Relaxed structures from a DFT study of an O vacancy in a stack of orthorhombic Hf0.5Zr0.5O2 between W(001) electrodes

They can include metastable forms and reference structures, such as a clean host or a free molecule. Learned potentials proposed many of the starting structures, and made any amorphous part.

A periodic cell (Hf30O119W78Zr30), relaxed in r2SCAN:
257
Lattice="11.3919 0 0 0.3881 11.6729 0 0.2704 -0.4301 26.0584" pbc="T T T"
W 10.178 6.901 0.047
W 0.635 9.583 0
W 9.463 11.397 0.043
W 10.85 2.371 0.081
W 3.962 3.269 0.089
W 8.3 4.181 0.068
W 8.672 1.962 1.433
W 10.542 4.659 1.438
W 2.805 10.006 1.419
W 7.239 10.92 1.428
W 11.258 0.146 1.454
W 4.22 1.057 1.527
W 1.7 2.854 1.457
W 6.136 3.749 1.46
W 3.582 5.503 1.511
W 7.976 6.454 1.464
W 0.979 7.355 1.475
W 5.428 8.269 1.5
W 9.8 9.122 1.451
W 2.072 0.601 3.102
W 6.473 1.508 3.059
W 10.893 2.413 3.092
W 3.905 3.302 3.13
W 8.331 4.204 3.115
W 1.334 5.081 3.067
W 5.774 6.001 3.084
W 10.168 6.894 3.107
W 3.199 7.77 3.059
W 7.61 8.683 3.091
W 0.631 9.575 3.1
W 5.018 10.463 3.059
W 9.453 11.368 3.079
W 7.243 10.937 4.536
W 11.282 0.159 4.6
W 4.28 1.049 4.604
W 8.691 1.966 4.588
W 1.716 2.851 4.608
W 6.121 3.759 4.605
W 10.511 4.66 4.608
W 3.541 5.539 4.644
W 7.963 6.459 4.646
W 0.984 7.328 4.628
W 5.399 8.225 4.646
W 9.835 9.127 4.646
W 2.834 10.025 4.594
W 6.518 1.563 6.211
W 10.891 2.418 6.202
W 1.296 5.034 6.211
W 5.749 5.938 6.205
W 3.167 7.772 6.206
W 7.635 8.757 6.237
W 0.685 9.601 6.231
W 5.021 10.434 6.191
W 9.457 11.357 6.173
W 2.082 0.583 6.275
W 3.916 3.323 6.275
W 8.278 4.21 6.281
W 10.151 6.867 6.28
W 7.233 11.022 7.469
W 4.333 1.053 7.593
W 11.168 0.128 7.67
W 8.879 1.936 7.677
W 1.712 2.834 7.669
W 10.407 4.646 7.706
W 0.957 7.309 7.713
W 2.932 9.961 7.7
W 6.059 3.794 7.751
W 3.446 5.595 7.823
W 7.889 6.767 7.806
W 5.391 7.889 7.819
W 10.159 9.081 7.898
O 9.868 0.96 9.308
O 1.949 6.155 9.289
O 4.418 6.868 9.296
O 7.187 11.05 9.376
O 4.417 0.919 9.622
Hf 2.365 0.71 9.716
O 0.901 2.417 9.652
O 11.031 4.787 9.713
O 3.144 10.31 9.68
O 6.045 3.403 9.783
O 9.68 9.686 9.798
Hf 7.729 9.142 9.893
Hf 6.355 1.303 10.132
Hf 9.169 5.927 10.123
Hf 10.316 2.805 10.23
Hf 1.754 4.275 10.248
Hf 5.528 5.319 10.316
Hf 4.272 8.794 10.361
Hf 11.032 11.098 10.476
Hf 0.938 7.472 10.564
O 6.071 9.212 11.237
O 7.968 2.192 11.319
O 3.583 4.653 11.254
O 1.128 -0.073 11.367
O 2.651 2.13 11.428
O 7.419 5.83 11.391
O 10.512 6.885 11.424
O 11.813 9.25 11.407
O 9.453 4.286 11.501
O 2.679 8.111 11.596
O 7.457 11.473 11.623
O 4.952 6.939 11.677
O 10.419 1.348 11.789
O 8.331 8.369 11.819
O 0.497 3.574 11.916
O 1.393 5.908 11.928
O 5.296 1.448 12.082
O 3.966 10.432 12.076
O 5.758 4.27 12.333
O 9.985 10.679 12.291
Zr 7.697 3.845 12.486
Zr 0.967 1.677 12.631
Zr 8.53 0.655 12.748
Zr 4.131 2.967 12.655
Zr 3.325 6.276 12.743
Zr 6.609 7.608 12.675
Zr 10.134 8.699 12.731
Zr 2.097 9.98 12.684
Zr 5.786 11.061 12.723
Zr 10.975 5.195 12.852
O 1.061 -0.036 13.944
O 5.969 9.25 13.918
O 2.59 2.119 13.996
O 7.954 2.359 13.98
O 3.34 4.595 13.994
O 9.062 4.717 13.951
O 10.467 7.002 13.995
O 0.583 9.121 14.008
O 7.092 -0.205 14.117
O 5.08 6.65 14.175
O 11.438 2.74 14.386
O 2.598 7.282 14.431
O 7.713 7.456 14.404
O 4.625 0.313 14.53
O 9.741 0.612 14.579
O 5.364 3.058 14.621
O 0.715 5.26 14.604
O 9.484 9.512 14.594
O 3.216 9.883 14.571
Hf 11.191 10.689 15.231
Hf 2.725 0.23 15.284
Hf 6.297 1.374 15.31
Hf 9.64 2.562 15.32
Hf 1.804 3.625 15.276
Hf 0.737 7.323 15.297
Hf 4.271 8.326 15.33
Hf 7.576 9.607 15.297
Hf 4.913 4.908 15.447
Hf 8.88 6.173 15.385
O 0.902 -0.251 16.523
O 2.422 1.9 16.526
O 9.387 4.321 16.5
O 3.32 4.383 16.55
O 10.374 6.794 16.528
O 5.819 9.037 16.514
O 7.836 2.108 16.565
O 11.822 8.957 16.622
O 7.297 11.232 16.58
O 4.821 6.594 16.737
O 7.483 5.976 16.867
O 10.018 10.698 16.947
O 5.168 1.369 17.04
O 10.29 1.673 17.025
O 0.679 3.663 17.013
O 3.092 8.383 17.032
O 8.26 8.527 16.957
O 3.743 10.983 17.043
O 5.798 3.99 17.101
O 1.368 6.342 17.061
Zr 8.612 0.525 17.833
Zr 7.697 3.995 17.839
Zr 11.043 5.201 17.796
Zr 10.084 8.734 17.83
Zr 5.601 11.031 17.841
Zr 0.79 1.615 17.861
Zr 6.494 7.542 17.9
Zr 2.032 9.92 17.888
Zr 4.128 2.866 17.953
Zr 3.14 6.437 18.021
O 10.427 7.018 18.993
O 7.027 -0.091 19.103
O 1.244 0.004 19.093
O 2.509 2.321 19.082
O 9.486 4.528 19.078
O 3.605 4.731 19.102
O 6.01 9.39 19.057
O 7.993 2.359 19.178
O 5.045 6.989 19.349
O 0.545 9.224 19.349
O 9.418 9.851 19.399
O 4.603 0.407 19.54
O 9.831 0.63 19.464
O 11.465 2.7 19.527
O 7.005 5.075 19.51
O 0.877 5.324 19.531
O 7.861 7.686 19.522
O 3.376 9.853 19.561
O 5.29 2.935 19.697
O 2.583 7.393 19.728
Hf 8.82 6.092 20.326
Hf 0.604 7.295 20.316
Hf 7.595 9.689 20.25
Hf 6.441 1.369 20.448
Hf 9.652 2.557 20.43
Hf 1.751 3.69 20.391
Hf 5.153 5.091 20.402
Hf 2.838 0.029 20.484
Hf 11.092 10.761 20.598
Hf 4.29 8.463 20.769
O 10.366 6.687 21.464
O 2.519 1.822 21.633
O 3.279 4.436 21.642
O 1.442 11.232 21.642
O 7.551 11.204 21.596
O 9.424 4.319 21.694
O 6.207 8.915 21.709
O 7.918 2.195 21.783
O 10.276 1.025 21.861
O 4.812 6.545 21.946
O 10.423 9.497 21.886
O 0.518 3.395 22.018
O 5.796 3.892 22.002
O 7.588 6.216 21.959
O 1.287 6.367 21.995
O 4.117 10.601 22.013
O 5.182 1.131 22.08
O 3.008 8.246 22.332
Zr 4.153 2.789 22.533
Zr 0.786 1.311 22.768
Zr 7.597 4.289 22.753
Zr 11.153 5.288 22.814
Zr 6.034 10.94 22.995
Zr 3.019 6.273 23.108
Zr 6.385 7.397 23.383
Zr 8.876 1.198 23.524
Zr 2.86 9.79 23.757
O 6.927 0.665 24.018
O 1.491 5 24.01
O 8.044 8.421 23.971
Zr 10.184 8.895 23.984
O 0.911 9.185 24.035
O 1.955 0.226 24.073
O 6.611 5.42 24.149
O 10.341 6.599 24.112
O 5.222 9.335 24.106
O 9.764 10.981 24.074
O 10.854 1.855 24.205
O 8.541 3.248 24.207
O 3.833 3.302 24.323
W 6.451 0.784 25.916
W 1.756 4.984 25.928
W 5.203 10.165 25.944
W 2.395 0.085 26.045
W 5.982 5.789 25.984
W 3.616 7.114 25.974
W 7.851 8.229 26.032

A periodic cell (Hf30O119W78Zr30), relaxed in r2SCAN:
257
Lattice="11.3919 0 0 0.3881 11.6729 0 0.2704 -0.4301 26.0584" pbc="T T T"
W 10.195 6.912 0.037
W 9.472 11.417 0.05
W 10.859 2.379 0.081
W 3.95 3.282 0.098
W 8.287 4.193 0.061
W 8.675 1.975 1.43
W 10.545 4.671 1.433
W 9.803 9.133 1.444
W 2.8 10.008 1.435
W 7.239 10.929 1.428
W 11.263 0.158 1.456
W 4.228 1.076 1.535
W 1.702 2.87 1.465
W 6.136 3.762 1.46
W 3.586 5.516 1.513
W 7.98 6.469 1.459
W 0.985 7.37 1.47
W 5.427 8.284 1.504
W 2.072 0.608 3.103
W 6.476 1.52 3.062
W 10.895 2.424 3.093
W 3.905 3.313 3.134
W 8.334 4.219 3.11
W 1.332 5.093 3.067
W 5.778 6.013 3.082
W 10.17 6.906 3.101
W 3.198 7.779 3.066
W 7.611 8.694 3.09
W 0.632 9.581 3.102
W 5.016 10.475 3.062
W 9.457 11.377 3.08
W 7.242 10.949 4.532
W 11.283 0.164 4.603
W 4.278 1.058 4.608
W 8.693 1.977 4.586
W 1.718 2.86 4.606
W 6.122 3.769 4.601
W 10.509 4.671 4.611
W 3.541 5.548 4.645
W 7.967 6.471 4.645
W 0.985 7.337 4.629
W 5.4 8.234 4.649
W 9.835 9.136 4.644
W 2.833 10.033 4.601
W 6.52 1.57 6.212
W 10.894 2.423 6.194
W 1.291 5.037 6.212
W 5.751 5.949 6.201
W 3.168 7.782 6.212
W 7.635 8.778 6.23
W 0.677 9.604 6.238
W 5.023 10.439 6.198
W 9.457 11.368 6.172
W 2.078 0.589 6.281
W 3.912 3.327 6.271
W 8.269 4.224 6.272
W 10.154 6.879 6.287
W 7.244 11.031 7.477
W 4.335 1.056 7.593
W 11.137 0.127 7.68
W 8.918 1.967 7.681
W 1.703 2.844 7.67
W 6.042 3.791 7.739
W 10.376 4.631 7.723
W 0.974 7.308 7.703
W 2.926 9.973 7.706
W 3.442 5.586 7.827
W 7.9 6.812 7.798
W 5.396 7.878 7.824
W 10.148 9.09 7.92
O 9.875 0.981 9.323
O 1.936 6.159 9.278
O 4.425 6.864 9.303
O 7.279 11.116 9.372
O 4.413 0.933 9.603
O 0.875 2.42 9.636
Hf 2.364 0.711 9.739
O 6.037 3.383 9.734
O 11.002 4.774 9.73
O 3.149 10.311 9.678
O 9.678 9.667 9.834
Hf 7.703 9.172 9.978
Hf 9.145 5.925 10.125
Hf 6.357 1.309 10.223
Hf 10.274 2.813 10.309
Hf 1.737 4.267 10.266
Hf 5.486 5.283 10.342
Hf 4.277 8.783 10.387
Hf 11.016 11.109 10.521
Hf 0.932 7.486 10.558
O 6.013 9.37 11.146
O 3.572 4.663 11.233
O 7.963 2.219 11.341
O 7.381 5.794 11.317
O 1.119 -0.071 11.369
O 2.625 2.152 11.415
O 10.496 6.914 11.378
O 11.805 9.261 11.411
O 9.414 4.338 11.55
O 2.666 8.104 11.594
O 7.47 11.46 11.631
O 4.976 6.948 11.703
O 10.414 1.331 11.818
O 0.454 3.541 11.917
O 1.39 5.894 11.884
O 8.244 8.337 11.93
O 5.254 1.372 12.072
O 3.916 10.433 12.122
O 5.74 4.19 12.276
O 9.952 10.68 12.29
Zr 0.973 1.662 12.673
Zr 4.137 2.939 12.653
Zr 7.71 3.971 12.674
Zr 3.319 6.293 12.749
Zr 10.097 8.709 12.733
Zr 2.075 9.963 12.714
Zr 5.795 10.955 12.726
Zr 8.503 0.685 12.757
Zr 10.991 5.21 12.834
Zr 6.689 7.264 12.886
O 5.95 9.185 13.923
O 1.049 -0.063 13.951
O 2.62 2.086 13.993
O 7.91 2.34 14.013
O 9.385 4.456 14.048
O 3.371 4.588 13.965
O 10.375 6.949 13.954
O 0.539 9.087 14.004
O 7.084 -0.231 14.11
O 5.012 6.667 14.166
O 2.563 7.301 14.42
O 11.533 2.637 14.463
O 4.635 0.237 14.578
O 9.733 0.61 14.586
O 5.295 2.971 14.61
O 0.751 5.251 14.573
O 9.489 9.525 14.613
O 3.176 9.877 14.615
O 7.702 7.561 14.677
Hf 11.182 10.683 15.242
Hf 2.738 0.217 15.297
Hf 6.302 1.34 15.318
Hf 9.659 2.568 15.305
Hf 1.846 3.627 15.281
Hf 5.052 4.89 15.344
Hf 8.787 6.015 15.328
Hf 0.676 7.297 15.285
Hf 4.279 8.335 15.318
Hf 7.566 9.609 15.298
O 0.913 -0.253 16.531
O 2.462 1.913 16.532
O 3.375 4.415 16.522
O 10.315 6.766 16.473
O 5.787 9.099 16.534
O 7.848 2.102 16.566
O 9.382 4.272 16.561
O 11.827 8.938 16.616
O 7.309 11.262 16.584
O 4.892 6.597 16.674
O 0.719 3.666 17.036
O 10.054 10.703 16.981
O 5.182 1.361 17.079
O 10.304 1.68 17.052
O 5.819 4.008 17.101
O 7.617 6.007 17.06
O 1.352 6.341 17.052
O 3.124 8.362 17.055
O 8.211 8.673 17.088
O 3.727 11.002 17.101
Zr 8.613 0.533 17.816
Zr 0.799 1.595 17.846
Zr 11.011 5.197 17.768
Zr 10.075 8.721 17.832
Zr 5.617 11.014 17.842
Zr 4.109 2.88 17.892
Zr 7.696 3.978 17.862
Zr 3.185 6.379 17.919
Zr 6.523 7.565 17.865
Zr 2.033 9.892 17.886
O 10.412 6.982 18.963
O 7.043 -0.147 19.092
O 1.163 -0.036 19.118
O 2.558 2.209 19.097
O 9.521 4.471 19.118
O 3.546 4.678 19.092
O 5.939 9.354 19.111
O 7.979 2.324 19.173
O 5.072 6.897 19.285
O 0.557 9.177 19.345
O 9.793 0.614 19.496
O 0.856 5.28 19.533
O 9.454 9.798 19.457
O 4.651 0.34 19.604
O 11.506 2.629 19.563
O 7.053 4.986 19.635
O 7.83 7.672 19.569
O 3.337 9.848 19.608
O 5.273 2.916 19.689
O 2.63 7.329 19.674
Hf 0.648 7.242 20.249
Hf 7.595 9.683 20.244
Hf 8.829 6.087 20.317
Hf 2.82 0.062 20.446
Hf 6.438 1.348 20.426
Hf 9.648 2.564 20.408
Hf 1.78 3.653 20.355
Hf 5.143 5.03 20.371
Hf 4.345 8.392 20.635
Hf 11.121 10.764 20.571
O 10.399 6.699 21.435
O 2.531 1.834 21.637
O 3.278 4.45 21.641
O 7.552 11.198 21.594
O 9.454 4.322 21.724
O 6.187 8.934 21.719
O 1.469 11.224 21.684
O 7.936 2.206 21.774
O 10.296 1.038 21.87
O 4.85 6.53 21.898
O 10.449 9.548 21.927
O 0.562 3.43 22.027
O 5.79 3.911 22.015
O 7.665 6.256 22.014
O 1.309 6.447 21.999
O 5.253 1.192 22.109
O 4.107 10.773 22.086
O 3.103 8.289 22.282
Zr 4.158 2.796 22.537
Zr 7.604 4.303 22.731
Zr 0.785 1.349 22.756
Zr 11.175 5.315 22.783
Zr 3.052 6.303 23.042
Zr 6.027 10.963 22.98
Zr 6.411 7.416 23.349
Zr 8.881 1.22 23.505
Zr 2.861 9.878 23.639
Zr 10.206 8.923 23.932
O 6.949 0.65 24.033
O 1.517 5.042 23.999
O 8.051 8.457 23.977
O 0.936 9.212 24.03
O 1.937 0.29 24.101
O 6.595 5.432 24.14
O 10.362 6.627 24.107
O 5.201 9.373 24.112
O 9.769 10.998 24.094
O 10.852 1.887 24.209
O 8.501 3.25 24.212
O 3.831 3.295 24.335
W 6.466 0.786 25.923
W 1.76 5.01 25.909
W 5.17 10.19 25.935
W 2.422 0.087 26.04
W 5.99 5.806 25.968
W 3.63 7.109 25.982
W 7.839 8.246 26.033
W 0.92 9.172 26.046

A periodic cell (Hf30O119W78Zr30, net moment 1 μB), relaxed in r2SCAN:
257
Lattice="11.3919 0 0 0.3881 11.6729 0 0.2704 -0.4301 26.0584" pbc="T T T"
W 10.187 6.912 0.04
W 10.857 2.382 0.083
W 3.955 3.283 0.096
W 8.291 4.194 0.066
W 9.467 11.414 0.051
W 8.674 1.976 1.433
W 10.544 4.672 1.435
W 9.802 9.134 1.447
W 2.801 10.012 1.429
W 7.238 10.931 1.431
W 11.261 0.158 1.456
W 4.224 1.076 1.534
W 1.701 2.869 1.463
W 6.136 3.762 1.462
W 3.584 5.517 1.513
W 7.978 6.469 1.462
W 0.982 7.369 1.47
W 5.427 8.283 1.504
W 2.071 0.611 3.103
W 6.475 1.52 3.063
W 10.893 2.425 3.094
W 3.905 3.315 3.134
W 8.333 4.218 3.114
W 1.332 5.094 3.067
W 5.777 6.014 3.084
W 10.169 6.907 3.104
W 3.198 7.781 3.063
W 7.61 8.695 3.093
W 0.63 9.585 3.101
W 5.017 10.476 3.061
W 9.454 11.379 3.082
W 7.242 10.948 4.537
W 11.281 0.169 4.603
W 4.278 1.06 4.607
W 8.691 1.978 4.589
W 1.715 2.861 4.608
W 6.122 3.769 4.605
W 10.509 4.673 4.611
W 3.541 5.55 4.644
W 7.965 6.472 4.649
W 0.984 7.34 4.627
W 5.4 8.236 4.649
W 9.834 9.139 4.646
W 2.833 10.035 4.598
W 6.518 1.572 6.214
W 10.891 2.428 6.202
W 1.292 5.043 6.212
W 5.752 5.95 6.203
W 3.169 7.784 6.208
W 7.634 8.772 6.239
W 0.681 9.61 6.234
W 5.022 10.444 6.194
W 9.454 11.37 6.177
W 2.079 0.592 6.278
W 3.913 3.331 6.272
W 8.275 4.223 6.28
W 10.153 6.883 6.285
W 7.23 11.03 7.478
W 4.331 1.063 7.592
W 11.153 0.136 7.677
W 8.892 1.955 7.683
W 1.706 2.847 7.667
W 6.051 3.797 7.747
W 10.389 4.656 7.718
W 0.975 7.317 7.701
W 2.932 9.97 7.704
W 3.45 5.591 7.824
W 7.894 6.789 7.815
W 5.393 7.888 7.824
W 10.147 9.103 7.901
O 9.87 0.975 9.32
O 1.941 6.168 9.277
O 4.423 6.862 9.296
O 7.163 11.059 9.385
O 4.404 0.94 9.612
O 0.894 2.432 9.639
Hf 2.357 0.714 9.727
O 11.009 4.795 9.726
O 3.152 10.319 9.68
O 6.041 3.387 9.755
O 9.673 9.697 9.802
Hf 7.722 9.153 9.926
Hf 6.342 1.301 10.182
Hf 9.137 5.921 10.152
Hf 10.312 2.815 10.262
Hf 1.743 4.287 10.251
Hf 5.505 5.291 10.335
Hf 4.266 8.787 10.375
Hf 11.02 11.109 10.506
Hf 0.927 7.481 10.556
O 3.571 4.645 11.238
O 6.062 9.19 11.253
O 1.121 -0.076 11.375
O 2.628 2.122 11.431
O 7.908 2.207 11.389
O 7.397 5.833 11.429
O 10.502 6.893 11.403
O 11.802 9.254 11.411
O 9.415 4.29 11.518
O 2.664 8.111 11.584
O 7.455 11.448 11.633
O 4.939 6.924 11.675
O 10.405 1.346 11.8
O 8.322 8.363 11.846
O 0.475 3.557 11.909
O 1.394 5.901 11.893
O 5.253 1.392 12.074
O 3.959 10.402 12.084
O 5.737 4.211 12.297
O 9.97 10.679 12.294
Zr 7.688 3.891 12.607
Zr 0.962 1.669 12.661
Zr 4.12 2.944 12.655
Zr 3.31 6.277 12.748
Zr 6.6 7.565 12.71
Zr 10.126 8.698 12.742
Zr 2.088 9.969 12.699
Zr 5.781 11.029 12.741
Zr 8.511 0.661 12.765
Zr 10.982 5.196 12.845
O 5.962 9.234 13.933
O 1.063 -0.052 13.951
O 2.6 2.102 14.001
O 7.939 2.337 14.025
O 3.373 4.592 13.973
O 9.267 4.581 14
O 10.435 6.973 13.974
O 0.57 9.106 14.01
O 7.09 -0.219 14.123
O 5.052 6.685 14.14
O 11.489 2.689 14.426
O 2.579 7.291 14.426
O 7.714 7.478 14.465
O 4.632 0.263 14.557
O 9.747 0.606 14.582
O 5.298 2.971 14.61
O 0.751 5.249 14.577
O 9.49 9.515 14.607
O 3.204 9.877 14.584
Hf 11.192 10.683 15.241
Hf 2.734 0.216 15.298
Hf 6.307 1.355 15.331
Hf 9.655 2.565 15.316
Hf 1.842 3.63 15.286
Hf 0.704 7.3 15.29
Hf 4.277 8.321 15.324
Hf 7.579 9.603 15.303
Hf 5.042 4.896 15.35
Hf 8.811 6.075 15.366
O 0.918 -0.266 16.53
O 2.453 1.902 16.533
O 9.388 4.278 16.542
O 3.373 4.401 16.524
O 10.335 6.757 16.49
O 5.808 9.064 16.525
O 7.849 2.09 16.58
O 11.827 8.932 16.626
O 7.307 11.234 16.586
O 4.882 6.586 16.68
O 10.308 1.665 17.037
O 0.712 3.657 17.029
O 3.117 8.358 17.042
O 8.242 8.593 17.006
O 10.043 10.692 16.964
O 5.18 1.355 17.073
O 5.821 4.001 17.097
O 7.608 6.01 17.056
O 1.361 6.328 17.054
O 3.739 10.981 17.077
Zr 8.622 0.518 17.833
Zr 11.023 5.186 17.781
Zr 10.082 8.716 17.833
Zr 0.802 1.593 17.857
Zr 4.115 2.879 17.902
Zr 7.697 3.977 17.859
Zr 3.181 6.382 17.938
Zr 6.516 7.555 17.887
Zr 2.037 9.889 17.896
Zr 5.613 11.014 17.85
O 10.424 6.986 18.968
O 7.039 -0.128 19.101
O 1.2 -0.032 19.107
O 2.55 2.238 19.093
O 9.516 4.482 19.111
O 3.565 4.688 19.094
O 5.972 9.362 19.098
O 7.991 2.331 19.18
O 5.068 6.915 19.304
O 0.553 9.187 19.357
O 9.437 9.824 19.417
O 9.816 0.618 19.487
O 0.865 5.283 19.533
O 4.639 0.351 19.59
O 11.498 2.645 19.55
O 7.044 5.002 19.612
O 7.852 7.682 19.556
O 3.356 9.843 19.594
O 5.282 2.918 19.685
O 2.62 7.341 19.675
Hf 8.829 6.086 20.322
Hf 0.645 7.246 20.264
Hf 7.602 9.687 20.257
Hf 6.44 1.357 20.438
Hf 9.653 2.566 20.42
Hf 1.777 3.656 20.368
Hf 5.146 5.038 20.384
Hf 2.829 0.048 20.464
Hf 11.107 10.759 20.59
Hf 4.333 8.402 20.677
O 10.395 6.695 21.439
O 2.527 1.826 21.638
O 3.28 4.439 21.641
O 7.549 11.202 21.601
O 9.446 4.323 21.718
O 6.189 8.926 21.716
O 1.455 11.222 21.671
O 7.932 2.205 21.779
O 10.289 1.034 21.87
O 4.839 6.528 21.912
O 10.396 9.544 21.911
O 0.548 3.417 22.022
O 5.792 3.897 22.014
O 7.646 6.247 22
O 1.308 6.423 21.998
O 5.229 1.174 22.104
O 4.106 10.723 22.073
O 3.076 8.273 22.291
Zr 4.155 2.792 22.546
Zr 7.602 4.302 22.74
Zr 0.783 1.337 22.761
Zr 11.17 5.309 22.793
Zr 6.026 10.958 22.992
Zr 3.043 6.292 23.069
Zr 6.4 7.411 23.364
Zr 8.88 1.218 23.515
Zr 2.855 9.848 23.675
O 6.942 0.66 24.03
O 1.508 5.028 24.001
O 8.044 8.45 23.976
Zr 10.189 8.919 23.959
O 0.92 9.208 24.026
O 1.941 0.27 24.091
O 6.6 5.43 24.145
O 10.354 6.619 24.107
O 5.209 9.36 24.114
O 9.77 11.001 24.092
O 10.855 1.881 24.209
O 8.515 3.255 24.212
O 3.827 3.32 24.335
W 6.457 0.788 25.92
W 1.762 5.005 25.915
W 5.179 10.188 25.938
W 2.414 0.087 26.039
W 5.986 5.804 25.976
W 3.624 7.118 25.979
W 7.844 8.246 26.034
W 0.915 9.169 26.047
